Relaxed structures: P63/mmc Mg(0001) on P6/mmm YSi2(10-10)

15 cells of Mg(0001) on 8 of YSi2(10-10), with [2-750] along [1-213]; the film is strained by +1.2% and −0.4% in the plane and −0.1% along its normal. The learned potential PET-MAD placed the film on the substrate, for up to three pairs of terminations. DFT then relaxed up to 6 Å on each side of the interface, with the rest of the substrate held and the rest of the film rigid, and the same atoms of each slab alone.

The interface (Mg75Si64Y32), relaxed in r2SCAN+rVV10:
171
Lattice="7.9507 8.1334 0 -7.9507 8.1334 0 0 0 38.4" pbc="T T F"
Si -1.988 4.065 6.789
Si 1.988 4.065 6.789
Si -5.963 8.131 6.789
Si -1.988 8.131 6.789
Si 1.987 8.131 6.789
Si 5.963 8.131 6.789
Si -1.988 12.198 6.789
Si 1.987 12.198 6.789
Y 0.001 2.034 7.874
Y -3.975 6.101 7.874
Y 0.001 6.101 7.874
Y 3.976 6.101 7.874
Y -3.975 10.167 7.874
Y 0.001 10.167 7.874
Y 3.976 10.167 7.874
Y 0.001 14.234 7.874
Si -1.986 4.065 9.066
Si 1.989 4.065 9.066
Si -5.961 8.132 9.066
Si -1.986 8.132 9.066
Si 1.989 8.132 9.066
Si 5.965 8.132 9.066
Si -1.986 12.198 9.066
Si 1.989 12.198 9.066
Si -1.987 6.097 10.268
Si 1.989 6.097 10.268
Si -5.962 10.163 10.268
Si -1.987 10.163 10.268
Si 1.989 10.163 10.268
Si 5.964 10.163 10.268
Si -1.987 14.23 10.268
Si 1.989 14.23 10.268
Y -0.001 4.066 11.469
Y 3.974 4.066 11.469
Y -3.976 8.132 11.469
Y -0.001 8.132 11.469
Y 3.974 8.132 11.469
Y 7.95 8.132 11.469
Y -0.001 12.199 11.469
Y 3.974 12.199 11.469
Si -1.988 2.033 12.584
Si 1.988 2.033 12.584
Si -5.963 6.1 12.584
Si -1.988 6.1 12.584
Si 1.988 6.1 12.584
Si 5.963 6.1 12.584
Si -1.988 10.167 12.584
Si 1.988 10.167 12.584
Si -1.988 4.067 13.758
Si 1.988 4.067 13.758
Si -5.963 8.133 13.758
Si -1.988 8.133 13.758
Si 1.988 8.133 13.758
Si 5.963 8.133 13.758
Si -1.988 12.2 13.758
Si 1.988 12.2 13.758
Y -0.062 2.051 14.841
Y -0.061 6.084 14.843
Y 4.036 6.085 14.843
Y -3.914 10.184 14.841
Y -3.979 6.108 14.866
Y 0.005 10.162 14.863
Y 3.97 10.162 14.864
Y 0.004 14.241 14.866
Si -2.033 4.07 16.057
Si 1.987 7.899 16.1
Si -1.985 8.135 16.067
Si 5.96 8.136 16.067
Si -5.963 8.374 16.101
Si -1.943 12.203 16.056
Si 1.988 12.203 16.075
Si 1.987 2.658 16.823
Si 1.987 5.481 16.823
Si -5.963 6.198 17.088
Si 1.987 10.076 17.086
Si -2.04 6.103 17.202
Si -1.932 10.17 17.202
Si 5.907 10.171 17.202
Si -1.936 14.237 17.201
Y -0.022 0.082 18.298
Y -0.121 4.071 18.291
Y -0.013 8.057 18.302
Y 3.988 8.058 18.301
Y -3.954 8.215 18.297
Y -3.854 12.204 18.289
Y 0.058 12.206 18.296
Y 3.915 12.206 18.3
Si 1.988 2.081 19.183
Si 1.988 6.05 19.189
Si -5.965 6.23 19.42
Si 1.986 10.058 19.415
Si -2.074 6.106 19.534
Si -1.884 10.172 19.53
Si 5.86 10.17 19.53
Si -1.901 14.238 19.533
Si 1.986 4.058 20.5
Mg -0.029 2.424 21.227
Mg -0.012 5.687 21.235
Mg 3.992 5.668 21.24
Mg -5.947 8.483 21.237
Mg -3.941 10.576 21.231
Mg 1.971 12.223 21.15
Mg -2.434 4.076 21.279
Mg -4.156 6.307 21.339
Mg 2.004 7.793 21.251
Mg -1.98 8.136 21.31
Mg 5.918 8.129 21.31
Mg -1.519 12.21 21.28
Mg 0.176 14.47 21.341
Mg 0.194 9.971 21.354
Mg 3.777 9.999 21.352
Mg 1.989 4.027 23.404
Mg 0.336 12.175 23.816
Mg 3.641 12.176 23.812
Mg 0.415 1.179 23.873
Mg -1.036 4.017 23.914
Mg -5.962 6.643 23.857
Mg -2.674 6.668 23.923
Mg 0.434 6.886 23.895
Mg 3.546 6.883 23.896
Mg -4.385 9.315 23.875
Mg -1.277 9.528 23.93
Mg 5.254 9.53 23.929
Mg 1.99 9.574 23.866
Mg -2.934 12.151 23.914
Mg -1.299 14.803 23.925
Mg -1.191 2.184 26.44
Mg 1.989 2.184 26.44
Mg -2.781 4.895 26.44
Mg 0.399 4.895 26.44
Mg 3.579 4.895 26.44
Mg -4.371 7.606 26.44
Mg -1.191 7.606 26.44
Mg 1.989 7.606 26.44
Mg 5.169 7.606 26.44
Mg -2.781 10.317 26.44
Mg 0.399 10.317 26.44
Mg 3.579 10.317 26.44
Mg -1.191 13.028 26.44
Mg 1.989 13.028 26.44
Mg 0.399 15.739 26.44
Mg 0.399 1.292 29.032
Mg -1.191 4.003 29.032
Mg 1.989 4.003 29.032
Mg -5.961 6.714 29.032
Mg -2.781 6.714 29.032
Mg 0.399 6.714 29.032
Mg 3.58 6.714 29.032
Mg -4.371 9.425 29.032
Mg -1.191 9.425 29.032
Mg 1.989 9.425 29.032
Mg 5.17 9.425 29.032
Mg -2.781 12.136 29.032
Mg 0.399 12.136 29.032
Mg 3.58 12.136 29.032
Mg -1.191 14.847 29.032
Mg -1.192 2.182 31.644
Mg 1.988 2.182 31.644
Mg -2.782 4.894 31.644
Mg 0.398 4.894 31.644
Mg 3.578 4.894 31.644
Mg -4.372 7.605 31.644
Mg -1.192 7.605 31.644
Mg 1.988 7.605 31.644
Mg 5.168 7.605 31.644
Mg -2.782 10.316 31.644
Mg 0.398 10.316 31.644
Mg 3.578 10.316 31.644
Mg -1.192 13.027 31.644
Mg 1.988 13.027 31.644
Mg 0.398 15.738 31.644

The strained slab of P63/mmc Mg(0001) alone (Mg75), relaxed in r2SCAN+rVV10:
75
Lattice="7.9507 8.1334 0 -7.9507 8.1334 0 0 0 24" pbc="T T F"
Mg -1.195 2.201 6.8
Mg 1.985 2.201 6.8
Mg -2.786 4.913 6.8
Mg 0.394 4.913 6.801
Mg 3.575 4.913 6.8
Mg -4.375 7.625 6.799
Mg -1.196 7.624 6.799
Mg 1.985 7.624 6.801
Mg 5.165 7.623 6.798
Mg -2.785 10.336 6.8
Mg 0.395 10.336 6.801
Mg 3.576 10.334 6.8
Mg -1.195 13.046 6.799
Mg 1.985 13.044 6.801
Mg 0.395 15.756 6.8
Mg 0.396 1.325 9.412
Mg -1.194 4.036 9.411
Mg 1.986 4.035 9.411
Mg -5.964 6.747 9.411
Mg -2.783 6.748 9.411
Mg 0.396 6.746 9.411
Mg 3.576 6.747 9.411
Mg -4.372 9.459 9.411
Mg -1.19 9.459 9.411
Mg 1.985 9.459 9.411
Mg 5.165 9.459 9.412
Mg -2.783 12.17 9.412
Mg 0.396 12.173 9.411
Mg 3.576 12.17 9.412
Mg -1.196 14.882 9.411
Mg -1.193 2.2 11.998
Mg 1.988 2.2 11.998
Mg -2.783 4.911 11.998
Mg 0.397 4.911 11.998
Mg 3.578 4.911 11.998
Mg -4.373 7.622 11.998
Mg -1.193 7.622 11.998
Mg 1.988 7.622 11.998
Mg 5.168 7.622 11.998
Mg -2.783 10.333 11.998
Mg 0.397 10.333 11.998
Mg 3.578 10.333 11.998
Mg -1.193 13.045 11.998
Mg 1.988 13.045 11.998
Mg 0.397 15.756 11.998
Mg 0.398 1.308 14.59
Mg -1.192 4.019 14.59
Mg 1.988 4.019 14.59
Mg -5.963 6.73 14.59
Mg -2.783 6.73 14.59
Mg 0.398 6.73 14.59
Mg 3.578 6.73 14.59
Mg -4.373 9.441 14.59
Mg -1.192 9.441 14.59
Mg 1.988 9.441 14.59
Mg 5.168 9.441 14.59
Mg -2.783 12.152 14.59
Mg 0.398 12.152 14.59
Mg 3.578 12.152 14.59
Mg -1.192 14.864 14.59
Mg -1.194 2.199 17.201
Mg 1.987 2.199 17.201
Mg -2.784 4.91 17.201
Mg 0.396 4.91 17.201
Mg 3.577 4.91 17.201
Mg -4.374 7.621 17.201
Mg -1.194 7.621 17.201
Mg 1.987 7.621 17.201
Mg 5.167 7.621 17.201
Mg -2.784 10.332 17.201
Mg 0.397 10.332 17.201
Mg 3.577 10.332 17.201
Mg -1.194 13.043 17.201
Mg 1.987 13.043 17.201
Mg 0.396 15.754 17.201
